Relaxed point defects in LaPdZn11 (C2/m)

Each is one defect in a periodic cell, named by the atoms that it adds and removes. Nearby atoms may have rearranged, and its site needn't be the most stable one. Unless it was free, the lattice is the bulk crystal's, which may come from another functional.

One La vacancy (La3Pd4Zn44), relaxed in r2SCAN:
51
Lattice="10.1203 0 0.0071 -5.0486 -6.3955 6.3566 10.0973 0 -12.7132" pbc="T T T"
Zn 15.142 -2.271 -10.398
Pd 13.903 -0.014 -9.561
Pd 8.875 -0.016 -9.504
Zn 11.382 -0.014 -9.481
Zn 16.456 -0.018 -9.546
Zn 7.61 -2.287 -8.633
Zn 12.704 -2.284 -8.615
Zn 15.206 -4.199 -8.519
Zn 10.131 -1.548 -7.81
Zn 15.178 -1.425 -7.768
Zn 7.497 -5.032 -7.703
Zn 12.685 -4.98 -7.746
Zn 8.838 -3.248 -6.355
La 7.633 -0.015 -6.351
Zn 11.374 -3.25 -6.321
Zn 6.317 -3.163 -6.346
Zn 13.895 -3.158 -6.334
La 12.582 -0.016 -6.329
Zn 12.72 -5.031 -4.975
Zn 7.527 -4.986 -4.937
Zn 10.084 -1.545 -4.87
Zn 5.037 -1.423 -4.912
Zn 5.011 -4.197 -4.158
Zn 7.508 -2.285 -4.066
Zn 10.094 -4.154 -4.041
Zn 12.605 -2.285 -4.046
Zn 8.832 -0.011 -3.198
Pd 11.338 -0.014 -3.175
Zn 3.759 -0.017 -3.134
Pd 6.312 -0.014 -3.118
Zn 2.56 -4.14 -2.277
Zn 7.658 -4.142 -2.259
Zn 5.067 -2.271 -2.282
Zn 10.16 -2.228 -2.164
Zn 5.082 -4.88 -1.452
Zn 10.13 -5.003 -1.411
Zn 7.636 -1.448 -1.393
Zn 2.443 -1.386 -1.341
Zn 1.268 -3.263 0.009
Zn 8.848 -3.265 0.023
Zn 3.789 -3.176 -0.003
Zn 6.328 -3.175 0.037
La 5.061 -0.015 0.017
Zn -0.011 -5.001 1.446
Zn 2.481 -1.445 1.424
Zn 7.676 -1.39 1.376
Zn 5.037 -4.881 1.485
Zn -0.039 -2.231 2.2
Zn 2.459 -4.14 2.29
Zn 7.561 -4.141 2.308
Zn 0.017 -4.154 4.074

One Pd vacancy (La4Pd3Zn44), relaxed in r2SCAN:
51
Lattice="10.1203 0 0.0071 -5.0486 -6.3955 6.3566 10.0973 0 -12.7132" pbc="T T T"
La 15.226 0 -12.686
Zn 12.604 -1.416 -11.288
Zn 17.723 -1.455 -11.152
Zn 15.097 -2.248 -10.396
Zn 11.223 0 -9.606
Pd 13.898 0 -9.53
Zn 16.573 0 -9.455
Zn 12.699 -2.248 -8.665
Zn 15.251 -4.101 -8.591
Zn 7.609 -2.274 -8.61
Zn 12.642 -4.854 -7.866
Zn 10.073 -1.455 -7.909
Zn 15.192 -1.416 -7.773
Zn 7.58 -4.989 -7.749
Zn 6.314 -3.198 -6.356
Zn 8.856 -3.191 -6.375
Zn 11.374 -3.198 -6.352
La 12.57 0 -6.375
Zn 13.892 -3.205 -6.329
La 7.648 0 -6.35
Zn 5.048 -1.406 -4.963
Zn 7.555 -4.98 -4.931
Zn 12.675 -4.941 -4.795
Zn 10.106 -1.541 -4.839
Zn 5.019 -4.121 -4.102
Zn 7.496 -2.294 -4.113
Zn 12.643 -2.26 -4.061
Zn 10.049 -4.147 -4.039
Zn 3.789 0 -3.177
Pd 6.331 0 -3.172
Zn 8.85 0 -3.174
Pd 11.368 0 -3.176
Zn 2.56 -4.121 -2.253
Zn 7.65 -4.147 -2.309
Zn 5.056 -2.26 -2.286
Zn 10.203 -2.294 -2.234
Zn 5.024 -4.941 -1.552
Zn 7.593 -1.541 -1.509
Zn 10.144 -4.98 -1.417
Zn 2.531 -1.406 -1.392
Zn 1.265 -3.198 0.001
Zn 3.807 -3.205 -0.018
Zn 6.325 -3.198 0.004
Zn 8.844 -3.191 0.027
La 10.051 0 0.002
Zn -0.001 -4.989 1.394
Zn 5.058 -4.854 1.518
Zn 2.448 -4.101 2.243
Zn 7.594 -4.135 2.295
Zn -0.03 -2.274 2.255
Zn 0.008 -4.135 4.07

One Zn vacancy (La4Pd4Zn43), relaxed in r2SCAN:
51
Lattice="10.1203 0 0.0071 -5.0486 -6.3955 6.3566 10.0973 0 -12.7132" pbc="T T T"
Zn 15.14 -2.259 -10.459
Zn 10.039 -2.25 -10.432
Pd 8.838 0 -9.534
Pd 13.898 0 -9.53
Zn 16.424 -0.006 -9.516
Zn 7.603 -2.263 -8.641
Zn 12.689 -2.285 -8.62
Zn 12.655 -4.971 -7.761
Zn 7.53 -4.825 -7.791
Zn 10.102 -1.457 -7.78
Zn 15.224 -1.544 -7.779
La 10.054 -6.371 -6.355
Zn 11.374 -3.198 -6.352
Zn 8.71 -3.134 -6.356
Zn 14.038 -3.262 -6.348
La 12.694 -0.025 -6.35
Zn 7.524 -4.851 -4.925
Zn 12.645 -4.938 -4.925
Zn 5.097 -1.57 -4.92
Zn 10.092 -1.424 -4.943
Zn 5.024 -4.133 -4.071
Zn 10.058 -4.11 -4.084
Zn 12.516 -2.287 -4.075
Zn 7.609 -2.269 -4.042
Zn 6.324 -6.389 -3.188
Zn 3.789 0 -3.177
Pd 6.308 -0.027 -3.203
Zn 8.85 0 -3.174
Zn 2.588 -4.146 -2.28
Zn 5.126 -2.274 -2.251
Zn 10.138 -2.248 -2.279
Zn 7.608 -4.136 -2.246
Zn 10.125 -4.905 -1.466
Zn 2.544 -1.503 -1.477
Zn 5.069 -4.965 -1.409
Zn 7.591 -1.417 -1.394
La 2.5 -6.377 0
Zn 1.265 -3.198 0.001
Zn 3.789 -3.21 0.004
Zn 6.325 -3.198 0.004
Zn 8.861 -3.185 0.005
La 0.03 -0.019 0.002
Zn 5.059 -4.978 1.403
Zn 7.581 -1.43 1.418
Zn -0.014 -4.892 1.479
Zn 2.525 -1.491 1.474
Zn 2.513 -4.147 2.288
Zn 7.525 -4.121 2.26
Pd 6.342 -6.368 3.211
Zn 0.134 -4.109 4.084
Zn 5.041 -4.126 4.051
